Relaxed structures from a DFT study of N on O's site in amorphous Ga2O3

They can include metastable forms and reference structures, such as a clean host or a free molecule. Learned potentials proposed many of the starting structures, and made any amorphous part.

A periodic cell (Ga72NO107, charge +1), relaxed in r2SCAN:
180
Lattice="12.9476 0 0 0 12.9476 0 0 0 12.9476" pbc="T T T"
Ga 2.147 1.109 0.099
O 12.238 5.928 0.175
Ga 1.989 8.766 0.24
O 2.534 7.02 0.279
O 4.305 9.55 0.321
Ga 12.18 10.138 0.327
O 10.506 0.393 0.357
Ga 9.18 4.802 0.505
O 5.935 11.607 0.489
Ga 6.428 5.91 0.575
O 0.414 0.884 0.726
Ga 7.018 2.535 0.93
O 10.907 8.575 0.942
Ga 6.054 9.734 0.89
O 0.195 3.554 0.953
O 10.403 3.55 1.025
O 3.783 3.924 1.064
O 7.457 4.45 1.117
Ga 3.298 11.104 1.08
N 9.591 9.188 1.341
O 5.54 1.46 1.44
Ga 10.01 1.806 1.44
Ga 3.574 5.775 1.427
Ga 11.292 6.812 1.464
O 9.511 6.322 1.609
O 6.77 7.469 1.588
O 2.023 9.923 1.708
O 2.678 1.568 1.825
Ga 5.576 12.668 1.976
O 11.98 10.786 2.107
Ga 0.128 1.906 2.244
O 8.313 1.894 2.244
Ga 8.504 7.771 2.189
Ga 4.213 2.588 2.282
Ga 0.481 4.755 2.294
O 3.88 12.092 2.549
O 2.166 5.495 2.632
O 5.028 5.989 2.706
O 6.001 9.687 2.707
O 11.289 1.541 2.779
O 12.278 6.141 2.871
Ga 10.465 9.986 2.906
Ga 5.41 7.864 3.088
O 3.563 8.026 3.052
O 5.771 3.305 3.205
O 6.841 12.301 3.245
O 0.833 0.431 3.33
Ga 12.938 11.749 3.396
Ga 2.711 0.495 3.486
O 0.361 3.31 3.509
Ga 2.395 9.412 3.617
Ga 7.773 0.897 3.655
O 9.106 10.989 3.688
Ga 6.072 4.959 3.825
O 8.166 8.486 3.875
O 11.12 8.505 3.853
Ga 7.294 10.436 3.896
O 3.808 1.965 4.012
Ga 2.571 6.67 3.993
O 1.274 7.978 4.096
O 1.407 10.854 4.197
O 7.688 5.681 4.273
Ga 10.671 2.017 4.449
O 10.055 3.711 4.406
Ga 12.647 7.148 4.402
O 11.58 11.888 4.641
O 9.354 0.725 4.668
O 5.688 7.633 4.924
Ga 5.262 2.604 5.035
O 6.92 1.735 5.066
Ga 7.566 7.346 5.242
Ga 0.14 3.585 5.277
Ga 9.039 4.832 5.317
O 0.569 5.496 5.314
O 3.454 9.766 5.279
Ga 9.725 11.782 5.295
O 2.723 0.059 5.383
O 3.161 5.965 5.529
O 6.457 10.209 5.518
O 5.52 4.486 5.566
Ga 10.441 8.334 5.587
O 11.997 1.63 5.81
O 9.456 6.742 5.764
Ga 2.341 11.22 5.853
O 12.02 7.497 6.118
O 9.875 9.956 6.145
O 1.708 3.155 6.199
Ga 4.972 9.033 6.15
O 8.012 12.288 6.161
Ga 12.16 12.711 6.217
Ga 8.174 1.152 6.385
Ga 2.62 1.556 6.499
O 4.412 2.036 6.639
O 11.864 4.09 6.589
Ga 4.682 5.76 6.595
Ga 2.002 5.005 6.666
O 0.646 11.76 6.769
O 9.546 2.178 7.039
O 8.435 4.723 7.077
Ga 12.203 5.897 7.078
O 7.385 7.476 7.093
Ga 6.758 11.294 7.064
O 10.563 12.285 7.071
O 4.628 7.45 7.373
Ga 11.263 2.634 7.491
O 2.964 11.077 7.698
O 7.192 1.922 7.783
O 3.549 4.787 7.762
Ga 9.049 6.447 7.771
O 5.507 9.925 7.807
Ga 9.95 10.698 7.866
Ga 5.481 1.436 7.995
O 0.86 5.684 8.006
O 5.59 12.533 7.979
O 1.884 0.95 8.143
Ga 8.5 3.26 8.278
O 10.839 5.995 8.265
O 9.463 8.312 8.328
Ga 7.636 8.874 8.284
O 8.102 10.651 8.289
Ga 1.56 12.059 8.366
O 12.17 1.728 8.843
Ga 4.484 11.258 8.799
O 10.231 3.471 9.136
Ga 5.177 7.28 9.118
Ga 3.676 3.875 9.322
O 5.616 5.523 9.325
O 11.022 10.212 9.293
O 4.535 2.211 9.411
O 1.787 3.451 9.506
Ga 0.955 1.8 9.566
O 8.704 6.002 9.599
O 6.674 8.213 9.709
Ga 0.856 5.049 9.751
O 0.656 11.366 9.767
O 7.485 3.466 9.875
Ga 10.466 8.507 9.86
Ga 10.546 5.315 10.049
O 3.316 12.328 10.02
Ga 10.723 1.923 10.144
Ga 7.166 5.215 10.24
O 8.958 1.226 10.322
O 11.531 7.232 10.509
O 4.126 7.8 10.602
O 5.321 10.688 10.572
Ga 11.873 11.26 10.592
Ga 4.209 0.852 10.704
O 12.286 4.701 10.661
O 11.122 12.931 10.795
O 6.047 0.509 10.936
O 1.471 6.428 10.854
Ga 7.299 2.04 11.04
O 3.618 4.657 11.006
O 1.083 0.807 11.137
O 9.171 8.641 11.163
Ga 7.535 7.914 11.288
Ga 1.758 11.69 11.284
Ga 4.165 9.501 11.364
Ga 3.264 6.426 11.57
O 2.381 9.846 11.62
Ga 6.472 11.782 11.625
O 11.654 2.334 11.691
Ga 12.847 7.005 11.739
O 10.015 4.841 11.825
Ga 9.343 0.222 11.87
O 7.287 6.206 11.876
O 8.31 11.617 11.855
O 3.448 1.934 11.97
O 10.847 10.447 12.03
O 6.111 3.153 12.192
Ga 12.238 0.599 12.268
Ga 4.345 3.549 12.305
O 0.091 11.516 12.258
Ga 11.762 4.019 12.538
O 7.173 9.303 12.5
Ga 9.106 9.982 12.465
O 8.115 1.601 12.666
O 2.838 12.309 12.749
O 0.206 8.581 12.779
O 4.747 6.022 12.902

A periodic cell (Ga72NO107, charge +1), relaxed in HSE06:
180
Lattice="12.9476 0 0 0 12.9476 0 0 0 12.9476" pbc="T T T"
Ga 2.155 1.112 0.107
O 12.232 5.936 0.18
Ga 1.985 8.764 0.239
O 10.507 0.406 0.348
O 2.593 7.041 0.269
O 4.313 9.6 0.316
Ga 12.181 10.134 0.33
Ga 9.203 4.798 0.514
Ga 6.459 5.887 0.529
O 5.959 11.652 0.471
O 0.417 0.924 0.708
Ga 7.028 2.523 0.913
Ga 6.053 9.807 0.872
O 10.407 3.533 1.012
O 0.185 3.57 0.974
O 10.898 8.566 0.951
O 3.766 3.905 1.067
O 7.475 4.43 1.076
Ga 3.271 11.108 1.081
N 9.605 9.163 1.338
Ga 10.014 1.8 1.446
Ga 3.581 5.752 1.426
O 5.557 1.475 1.472
Ga 11.3 6.812 1.48
O 9.523 6.313 1.617
O 6.771 7.368 1.64
O 2.015 9.918 1.705
O 2.696 1.557 1.826
Ga 5.574 12.678 1.976
O 11.97 10.779 2.106
Ga 0.12 1.912 2.244
O 8.315 1.879 2.233
Ga 8.499 7.757 2.187
Ga 4.219 2.589 2.294
Ga 0.488 4.756 2.319
O 3.884 12.089 2.535
O 2.16 5.523 2.623
O 6.059 9.67 2.673
O 11.287 1.551 2.786
O 4.92 6.003 2.803
O 12.29 6.144 2.882
Ga 10.459 9.971 2.907
Ga 5.424 7.871 3.076
O 3.584 8.084 3.053
O 5.745 3.339 3.233
O 6.846 12.3 3.231
O 0.835 0.415 3.294
Ga 12.929 11.743 3.392
Ga 2.708 0.495 3.482
O 0.366 3.303 3.522
Ga 2.385 9.414 3.632
Ga 7.771 0.894 3.65
O 9.109 10.981 3.692
O 11.139 8.507 3.848
Ga 6.025 4.986 3.87
O 8.186 8.479 3.873
Ga 7.301 10.437 3.893
O 3.819 1.945 4.012
Ga 2.659 6.68 3.972
O 1.318 7.95 4.117
O 1.39 10.847 4.202
O 7.658 5.681 4.298
O 10.039 3.703 4.428
Ga 12.692 7.128 4.416
Ga 10.66 2.014 4.455
O 11.576 11.9 4.635
O 9.346 0.723 4.666
O 5.702 7.668 4.912
Ga 5.259 2.604 5.039
O 6.914 1.727 5.057
Ga 7.569 7.356 5.24
Ga 0.138 3.563 5.291
Ga 9.025 4.839 5.313
O 0.555 5.475 5.338
O 3.445 9.782 5.288
Ga 9.724 11.777 5.297
O 2.693 0.062 5.377
O 3.164 5.961 5.536
O 6.453 10.223 5.507
O 5.508 4.483 5.606
Ga 10.458 8.324 5.569
O 11.988 1.627 5.807
O 9.463 6.739 5.759
Ga 2.328 11.225 5.856
O 12.027 7.482 6.109
Ga 4.968 9.046 6.141
O 9.899 9.945 6.141
O 1.71 3.148 6.204
O 8.014 12.289 6.164
Ga 12.152 12.709 6.21
Ga 8.163 1.151 6.38
Ga 2.613 1.548 6.503
O 4.405 2.016 6.634
O 11.869 4.073 6.601
Ga 4.664 5.747 6.641
Ga 1.992 5.005 6.657
O 0.635 11.763 6.77
O 9.535 2.164 7.048
O 8.446 4.722 7.078
Ga 12.208 5.885 7.074
O 7.408 7.484 7.087
Ga 6.759 11.29 7.06
O 10.563 12.273 7.061
O 4.633 7.458 7.367
Ga 11.246 2.632 7.496
O 2.952 11.094 7.699
O 7.18 1.932 7.771
O 3.522 4.778 7.781
Ga 9.07 6.443 7.761
O 5.489 9.942 7.793
Ga 9.962 10.687 7.856
Ga 5.476 1.434 7.99
O 0.859 5.678 8.01
O 5.596 12.535 7.979
O 1.864 0.944 8.144
Ga 8.494 3.259 8.274
O 10.85 5.987 8.265
O 9.485 8.308 8.329
Ga 7.671 8.865 8.28
O 8.111 10.639 8.264
Ga 1.542 12.053 8.366
O 12.151 1.726 8.843
Ga 4.478 11.269 8.788
O 10.222 3.469 9.136
Ga 5.187 7.317 9.11
Ga 3.622 3.841 9.325
O 5.64 5.569 9.283
O 11.019 10.219 9.297
O 4.51 2.2 9.396
O 1.755 3.443 9.531
Ga 0.931 1.789 9.564
O 8.719 6.004 9.587
O 6.684 8.246 9.702
Ga 0.846 5.059 9.754
O 0.649 11.361 9.771
O 7.479 3.474 9.87
Ga 10.473 8.514 9.864
Ga 10.546 5.315 10.05
O 3.321 12.324 10.026
Ga 10.716 1.929 10.148
Ga 7.171 5.232 10.198
O 8.961 1.232 10.329
O 11.537 7.243 10.508
O 4.141 7.81 10.612
O 5.323 10.695 10.578
Ga 11.868 11.263 10.6
Ga 4.2 0.855 10.699
O 12.282 4.718 10.668
O 11.118 12.93 10.803
O 6.042 0.521 10.912
O 1.473 6.42 10.868
Ga 7.297 2.046 11.034
O 3.638 4.658 10.99
O 1.073 0.795 11.124
O 9.166 8.655 11.152
Ga 7.534 7.932 11.28
Ga 1.745 11.698 11.286
Ga 4.158 9.518 11.366
Ga 3.275 6.425 11.559
O 2.379 9.851 11.629
Ga 6.479 11.808 11.601
O 11.664 2.342 11.678
Ga 12.84 7.002 11.741
O 10.021 4.847 11.83
O 7.276 6.22 11.836
Ga 9.341 0.217 11.868
O 8.31 11.607 11.851
O 3.442 1.936 11.964
O 10.851 10.436 12.035
O 6.1 3.132 12.193
Ga 12.24 0.609 12.261
Ga 4.343 3.554 12.308
O 0.083 11.516 12.261
Ga 11.767 4.022 12.541
Ga 9.112 9.973 12.473
O 7.196 9.265 12.551
O 8.098 1.577 12.653
O 0.207 8.576 12.784
O 2.819 12.312 12.751
O 4.762 5.958 12.91

A periodic cell (Ga72NO107, net moment 1 μB), relaxed in r2SCAN:
180
Lattice="12.9476 0 0 0 12.9476 0 0 0 12.9476" pbc="T T T"
Ga 2.141 1.094 0.072
O 12.179 5.997 0.261
O 2.652 7.061 0.288
Ga 2.043 8.793 0.274
O 10.484 0.418 0.355
O 6.039 11.651 0.41
Ga 9.21 4.863 0.522
Ga 6.443 5.858 0.485
O 4.304 9.687 0.53
Ga 12.204 10.104 0.464
O 0.408 0.884 0.748
Ga 7.029 2.541 0.929
N 8.191 9.495 0.932
Ga 6.22 9.796 0.887
O 0.184 3.595 0.959
O 10.41 3.593 1.064
O 3.691 3.871 1.077
O 7.493 4.438 1.093
Ga 3.28 11.119 1.163
O 5.572 1.439 1.442
Ga 3.552 5.718 1.424
Ga 10.055 1.833 1.462
O 9.494 6.482 1.458
O 10.9 8.787 1.472
Ga 11.305 6.989 1.55
O 6.676 7.283 1.654
O 1.936 9.962 1.748
O 2.691 1.528 1.814
Ga 5.636 12.631 1.939
Ga 8.412 7.89 1.993
O 8.345 1.9 2.223
O 12.054 10.922 2.181
Ga 0.179 1.946 2.251
Ga 4.23 2.558 2.255
Ga 0.389 4.826 2.303
O 2.079 5.561 2.578
O 3.936 12.122 2.586
O 5.989 9.676 2.733
O 11.335 1.538 2.783
O 4.822 5.978 2.845
O 12.218 6.199 2.96
Ga 5.367 7.886 3.036
O 3.537 8.1 3.034
Ga 10.736 9.858 3.024
O 5.809 3.32 3.141
O 6.954 12.246 3.167
O 0.881 0.52 3.401
Ga 2.763 0.507 3.511
O 0.329 3.363 3.514
Ga 0.046 11.847 3.465
Ga 7.821 0.864 3.612
O 9.271 10.875 3.631
Ga 2.374 9.439 3.652
Ga 6.079 4.982 3.77
O 8.267 8.467 3.755
Ga 7.397 10.355 3.813
Ga 2.628 6.686 3.93
O 3.838 1.994 4
O 7.723 5.652 4.245
O 1.317 7.977 4.18
O 11.322 8.563 4.166
O 1.441 10.906 4.257
O 10.092 3.682 4.414
Ga 10.716 1.989 4.46
Ga 12.688 7.165 4.533
O 9.395 0.692 4.635
O 11.647 11.914 4.73
O 5.741 7.632 4.862
O 6.943 1.693 5.016
Ga 5.305 2.609 5.002
Ga 7.646 7.347 5.129
Ga 0.135 3.595 5.293
Ga 9.08 4.828 5.298
O 3.502 9.795 5.288
Ga 9.789 11.745 5.273
O 2.779 0.077 5.414
O 0.551 5.497 5.369
O 5.562 4.474 5.52
O 3.149 5.935 5.473
O 6.573 10.181 5.471
O 12.027 1.632 5.839
O 9.543 6.723 5.753
Ga 10.537 8.337 5.836
Ga 2.393 11.242 5.905
Ga 5.043 9.029 6.079
O 8.078 12.269 6.143
O 1.715 3.163 6.194
O 9.908 9.989 6.227
Ga 8.203 1.136 6.346
O 12.117 7.501 6.314
Ga 12.207 12.718 6.317
Ga 2.647 1.583 6.517
Ga 4.684 5.754 6.494
O 4.449 2.051 6.615
O 11.869 4.086 6.63
Ga 2.002 5.019 6.665
O 0.712 11.797 6.859
O 9.565 2.166 7.019
O 7.442 7.472 6.973
Ga 6.791 11.292 7.013
O 8.457 4.703 7.054
O 10.586 12.331 7.128
Ga 12.225 5.867 7.172
O 4.659 7.42 7.305
Ga 11.277 2.615 7.501
O 7.21 1.904 7.739
O 3.57 4.806 7.708
O 5.574 9.905 7.742
O 3.012 11.057 7.733
Ga 9.044 6.424 7.753
Ga 9.938 10.785 7.932
O 5.604 12.52 7.937
Ga 5.497 1.427 7.977
O 0.895 5.674 8.061
O 1.919 0.982 8.166
Ga 7.6 8.871 8.176
Ga 8.517 3.239 8.255
O 10.837 5.998 8.327
O 9.454 8.289 8.305
O 8.093 10.649 8.298
Ga 1.663 12.086 8.463
Ga 4.536 11.223 8.806
O 12.181 1.722 8.864
O 10.237 3.467 9.132
Ga 5.098 7.197 9.068
Ga 3.768 3.958 9.299
O 4.54 2.246 9.368
O 5.525 5.417 9.352
O 10.974 10.229 9.374
O 1.815 3.467 9.48
O 6.663 8.056 9.526
Ga 0.977 1.831 9.583
O 8.668 5.965 9.566
O 7.47 3.438 9.831
Ga 0.89 5.038 9.809
O 0.709 11.33 9.817
Ga 10.366 8.522 9.886
O 3.274 12.355 10.008
Ga 10.52 5.316 10.077
Ga 10.729 1.932 10.151
Ga 7.138 5.176 10.207
O 8.976 1.244 10.312
O 5.299 10.739 10.517
O 11.381 7.27 10.65
O 4.12 7.756 10.564
Ga 4.155 0.904 10.655
O 12.291 4.757 10.716
Ga 11.932 11.229 10.664
O 6.01 0.562 10.843
O 11.143 12.894 10.838
O 1.422 6.466 10.896
Ga 7.262 2.05 11.024
O 3.51 4.665 11.001
O 8.946 8.77 11.093
O 1.048 0.875 11.17
Ga 7.376 7.893 11.187
Ga 1.836 11.518 11.34
Ga 4.444 9.389 11.545
Ga 6.437 11.853 11.532
Ga 3.234 6.447 11.552
O 2.553 9.756 11.642
O 11.623 2.357 11.71
O 8.287 11.637 11.677
O 10 4.801 11.821
O 7.31 6.169 11.819
Ga 12.796 7.019 11.781
Ga 9.324 0.255 11.867
O 3.456 1.953 11.972
O 10.888 10.346 12.109
O 6.094 3.182 12.181
O 6.245 8.908 12.176
Ga 12.257 0.638 12.262
Ga 4.325 3.615 12.311
O 0.13 11.428 12.287
Ga 9.127 10.1 12.359
O 8.047 1.556 12.637
Ga 11.752 4.044 12.564
O 0.23 8.573 12.836
O 2.82 12.291 12.775
O 4.746 5.816 12.873

A periodic cell (Ga72NO107, net moment 1 μB), relaxed in HSE06:
180
Lattice="12.9476 0 0 0 12.9476 0 0 0 12.9476" pbc="T T T"
Ga 2.144 1.087 0.074
O 10.487 0.445 0.349
O 12.165 6.007 0.252
O 2.682 7.063 0.283
Ga 2.047 8.784 0.278
O 6.052 11.662 0.406
Ga 9.211 4.869 0.519
Ga 6.447 5.854 0.468
O 4.319 9.706 0.522
Ga 12.207 10.096 0.464
O 0.407 0.914 0.733
Ga 7.035 2.535 0.914
N 8.195 9.48 0.92
Ga 6.227 9.81 0.875
O 0.165 3.61 0.976
O 10.401 3.595 1.052
O 3.692 3.862 1.082
O 7.494 4.433 1.063
Ga 3.28 11.115 1.159
Ga 3.555 5.708 1.425
O 5.592 1.445 1.472
Ga 10.051 1.842 1.464
O 9.493 6.481 1.464
O 10.905 8.78 1.478
Ga 11.303 6.984 1.555
O 6.672 7.26 1.658
O 2.709 1.516 1.807
O 1.955 9.949 1.75
Ga 5.641 12.631 1.939
Ga 8.4 7.879 1.995
O 8.343 1.895 2.217
O 12.06 10.907 2.183
Ga 0.165 1.947 2.252
Ga 4.236 2.554 2.261
Ga 0.399 4.821 2.326
O 2.083 5.569 2.58
O 3.942 12.123 2.573
O 6.015 9.671 2.717
O 11.327 1.558 2.787
O 4.798 5.989 2.866
O 12.229 6.201 2.959
Ga 5.374 7.895 3.033
O 3.549 8.111 3.047
Ga 10.74 9.85 3.024
O 5.786 3.342 3.169
O 6.962 12.246 3.16
O 0.884 0.503 3.368
Ga 2.763 0.505 3.5
O 0.336 3.354 3.523
Ga 0.048 11.835 3.465
Ga 7.819 0.865 3.609
O 9.276 10.861 3.643
Ga 2.374 9.431 3.666
Ga 6.048 4.998 3.805
O 8.271 8.461 3.75
Ga 7.401 10.356 3.814
Ga 2.666 6.68 3.932
O 3.841 1.979 3.997
O 1.341 7.958 4.191
O 11.337 8.562 4.164
O 7.702 5.654 4.263
O 1.435 10.894 4.261
O 10.08 3.678 4.438
Ga 10.704 1.989 4.465
Ga 12.706 7.163 4.532
O 9.389 0.691 4.634
O 11.647 11.922 4.724
O 5.752 7.654 4.854
O 6.936 1.685 5.012
Ga 5.301 2.607 5.002
Ga 7.644 7.354 5.129
Ga 0.138 3.585 5.301
Ga 9.068 4.838 5.298
O 3.498 9.801 5.295
Ga 9.79 11.742 5.277
O 2.755 0.078 5.405
O 0.548 5.484 5.376
O 5.548 4.472 5.547
O 3.152 5.93 5.488
O 6.572 10.19 5.466
O 9.545 6.725 5.748
O 12.016 1.63 5.838
Ga 10.548 8.331 5.826
Ga 2.386 11.244 5.906
Ga 5.042 9.035 6.077
O 8.081 12.272 6.147
O 1.716 3.157 6.199
O 9.93 9.981 6.23
Ga 8.192 1.137 6.345
O 12.12 7.488 6.303
Ga 12.203 12.715 6.31
Ga 2.64 1.573 6.517
Ga 4.67 5.736 6.538
O 4.442 2.033 6.609
O 11.88 4.076 6.636
Ga 1.993 5.016 6.663
O 0.709 11.804 6.861
O 9.553 2.158 7.027
O 7.463 7.485 6.969
Ga 6.793 11.289 7.011
O 8.461 4.707 7.054
O 10.589 12.321 7.118
Ga 12.225 5.861 7.168
O 4.669 7.42 7.303
Ga 11.261 2.615 7.497
O 7.198 1.914 7.73
O 3.547 4.793 7.729
Ga 9.055 6.425 7.748
O 5.564 9.917 7.731
O 3.01 11.073 7.731
Ga 9.949 10.779 7.928
O 5.611 12.52 7.94
Ga 5.492 1.423 7.971
O 0.89 5.669 8.061
O 1.902 0.981 8.167
Ga 7.629 8.867 8.177
Ga 8.506 3.243 8.251
O 10.84 5.993 8.321
O 9.47 8.29 8.312
O 8.102 10.642 8.28
Ga 1.659 12.084 8.466
Ga 4.537 11.226 8.8
O 12.161 1.732 8.865
O 10.225 3.473 9.126
Ga 5.111 7.217 9.066
Ga 3.706 3.914 9.302
O 5.55 5.45 9.319
O 4.518 2.228 9.357
O 10.971 10.241 9.384
O 1.786 3.465 9.503
O 6.669 8.087 9.523
Ga 0.953 1.824 9.579
O 8.676 5.97 9.559
O 7.469 3.442 9.834
Ga 0.874 5.05 9.809
O 0.71 11.332 9.821
Ga 10.374 8.532 9.891
O 3.273 12.351 10.01
Ga 10.517 5.319 10.072
Ga 10.718 1.952 10.151
Ga 7.139 5.189 10.181
O 8.981 1.25 10.318
O 5.295 10.745 10.518
O 11.402 7.286 10.635
O 4.128 7.754 10.566
Ga 4.153 0.895 10.656
O 12.282 4.77 10.715
Ga 11.935 11.237 10.677
O 6.008 0.563 10.84
O 1.426 6.454 10.909
O 11.148 12.899 10.851
Ga 7.259 2.051 11.021
O 3.536 4.66 10.989
O 8.953 8.767 11.098
O 1.031 0.883 11.165
Ga 7.377 7.903 11.181
Ga 1.835 11.495 11.344
Ga 3.244 6.44 11.545
Ga 4.451 9.388 11.544
Ga 6.441 11.857 11.526
O 11.616 2.38 11.7
O 2.56 9.746 11.652
O 8.29 11.642 11.682
O 10.001 4.822 11.822
O 7.294 6.178 11.799
Ga 12.795 7.024 11.781
Ga 9.33 0.26 11.867
O 3.451 1.947 11.966
O 10.89 10.349 12.118
Ga 12.257 0.675 12.249
O 6.083 3.157 12.186
O 6.247 8.91 12.173
Ga 4.323 3.609 12.315
O 0.138 11.404 12.286
Ga 9.131 10.103 12.352
O 8.045 1.551 12.628
Ga 11.746 4.062 12.568
O 0.237 8.564 12.846
O 2.806 12.283 12.775
O 4.748 5.785 12.877

A periodic cell (Ga72NO107, charge -1), relaxed in r2SCAN:
180
Lattice="12.9476 0 0 0 12.9476 0 0 0 12.9476" pbc="T T T"
Ga 2.141 1.093 0.064
O 12.195 5.994 0.25
O 2.676 7.052 0.279
Ga 2.111 8.808 0.283
O 10.488 0.425 0.356
O 5.987 11.634 0.388
Ga 9.213 4.878 0.522
Ga 6.453 5.858 0.484
O 4.272 9.662 0.535
Ga 12.223 10.088 0.462
O 0.409 0.883 0.747
Ga 7.033 2.537 0.931
Ga 6.328 9.784 0.878
O 0.179 3.586 0.959
O 10.411 3.602 1.066
O 3.667 3.855 1.075
O 7.499 4.429 1.082
N 8.244 9.623 1.104
Ga 3.304 11.119 1.163
O 5.577 1.432 1.446
Ga 3.547 5.702 1.416
O 10.99 8.766 1.427
Ga 10.054 1.841 1.458
O 9.482 6.497 1.456
Ga 11.296 6.966 1.542
O 6.665 7.23 1.702
O 2.688 1.52 1.811
O 1.927 9.986 1.752
Ga 8.391 7.955 1.932
Ga 5.646 12.616 1.929
O 8.35 1.905 2.23
Ga 4.229 2.547 2.248
O 12.019 10.935 2.174
Ga 0.18 1.932 2.255
Ga 0.384 4.812 2.304
O 2.063 5.564 2.566
O 3.94 12.128 2.589
O 5.948 9.677 2.721
O 11.332 1.545 2.784
O 4.76 5.974 2.877
Ga 10.658 9.852 2.945
O 12.2 6.172 2.958
Ga 5.356 7.896 3.021
O 3.524 8.112 3.021
O 5.801 3.331 3.131
O 6.959 12.245 3.155
O 0.878 0.499 3.394
Ga 2.76 0.498 3.505
O 0.338 3.35 3.518
Ga 0.022 11.829 3.469
Ga 7.826 0.852 3.609
Ga 2.361 9.444 3.644
Ga 7.425 10.32 3.741
O 9.281 10.885 3.687
Ga 6.059 4.995 3.767
O 8.26 8.45 3.761
Ga 2.642 6.685 3.911
O 3.836 1.989 3.996
O 11.297 8.568 4.109
O 1.314 7.968 4.162
O 7.705 5.64 4.264
O 1.416 10.893 4.274
O 10.104 3.689 4.428
Ga 10.716 1.99 4.464
Ga 12.678 7.171 4.501
O 9.393 0.704 4.646
O 11.649 11.946 4.752
O 5.724 7.624 4.856
O 6.938 1.692 5.008
Ga 5.302 2.609 4.994
Ga 7.635 7.35 5.123
Ga 0.129 3.589 5.298
Ga 9.075 4.832 5.302
O 3.495 9.798 5.285
Ga 9.798 11.738 5.298
O 2.772 0.075 5.412
O 0.539 5.492 5.368
O 6.58 10.187 5.433
O 5.54 4.473 5.514
O 3.135 5.953 5.476
O 12.028 1.642 5.848
O 9.548 6.717 5.754
Ga 10.527 8.34 5.776
Ga 2.384 11.239 5.909
Ga 5.056 9.043 6.053
O 1.718 3.165 6.191
O 9.927 9.977 6.247
O 8.089 12.28 6.155
Ga 8.2 1.146 6.343
O 12.11 7.512 6.276
Ga 12.21 12.727 6.339
Ga 2.646 1.582 6.515
Ga 4.677 5.766 6.486
O 4.448 2.047 6.61
O 11.877 4.088 6.644
Ga 1.997 5.023 6.66
O 0.718 11.804 6.876
O 9.562 2.169 7.025
O 7.454 7.482 6.97
Ga 6.799 11.281 6.985
O 8.459 4.71 7.061
Ga 12.227 5.883 7.149
O 10.593 12.322 7.151
O 4.671 7.422 7.307
Ga 11.271 2.625 7.514
O 7.203 1.922 7.731
O 3.568 4.81 7.703
O 5.584 9.904 7.725
O 3.019 11.058 7.736
Ga 9.057 6.439 7.755
Ga 9.946 10.764 7.948
O 5.61 12.517 7.922
Ga 5.497 1.422 7.972
O 0.895 5.693 8.051
O 1.922 0.988 8.166
Ga 7.6 8.87 8.19
Ga 8.514 3.248 8.26
O 10.85 6.004 8.319
O 8.093 10.649 8.29
O 9.441 8.291 8.356
Ga 1.677 12.09 8.478
Ga 4.551 11.22 8.8
O 12.18 1.719 8.867
O 10.238 3.461 9.134
Ga 5.106 7.191 9.07
Ga 3.771 3.957 9.292
O 4.54 2.244 9.363
O 5.533 5.409 9.354
O 10.986 10.221 9.386
O 1.812 3.474 9.462
O 6.672 8.044 9.538
Ga 0.976 1.839 9.583
O 8.684 5.947 9.561
O 7.477 3.438 9.842
Ga 0.882 5.044 9.794
O 0.707 11.343 9.824
Ga 10.343 8.54 9.946
O 3.281 12.36 10.003
Ga 10.531 5.326 10.074
Ga 10.726 1.925 10.158
Ga 7.148 5.183 10.213
O 8.975 1.233 10.32
O 4.104 7.748 10.543
O 5.313 10.734 10.504
Ga 4.165 0.903 10.659
O 12.289 4.735 10.695
O 11.39 7.272 10.656
Ga 11.923 11.221 10.685
O 6.019 0.556 10.836
O 11.144 12.894 10.842
O 1.418 6.46 10.892
Ga 7.269 2.043 11.028
O 3.505 4.66 10.993
O 1.048 0.894 11.174
Ga 7.375 7.922 11.217
O 8.944 8.79 11.15
Ga 1.838 11.505 11.345
Ga 3.231 6.444 11.535
Ga 4.448 9.387 11.547
Ga 6.454 11.844 11.528
O 2.56 9.755 11.611
O 11.618 2.357 11.715
O 8.294 11.616 11.699
O 10.009 4.808 11.822
O 7.32 6.176 11.821
Ga 12.813 7.048 11.79
Ga 9.322 0.228 11.874
O 3.465 1.956 11.971
O 10.888 10.335 12.117
O 6.094 3.167 12.181
O 6.179 8.862 12.186
Ga 12.254 0.637 12.266
Ga 4.333 3.627 12.312
O 0.135 11.434 12.292
Ga 9.125 10.076 12.51
O 8.052 1.549 12.644
Ga 11.753 4.049 12.559
O 0.293 8.588 12.812
O 2.821 12.29 12.773
O 4.757 5.765 12.868
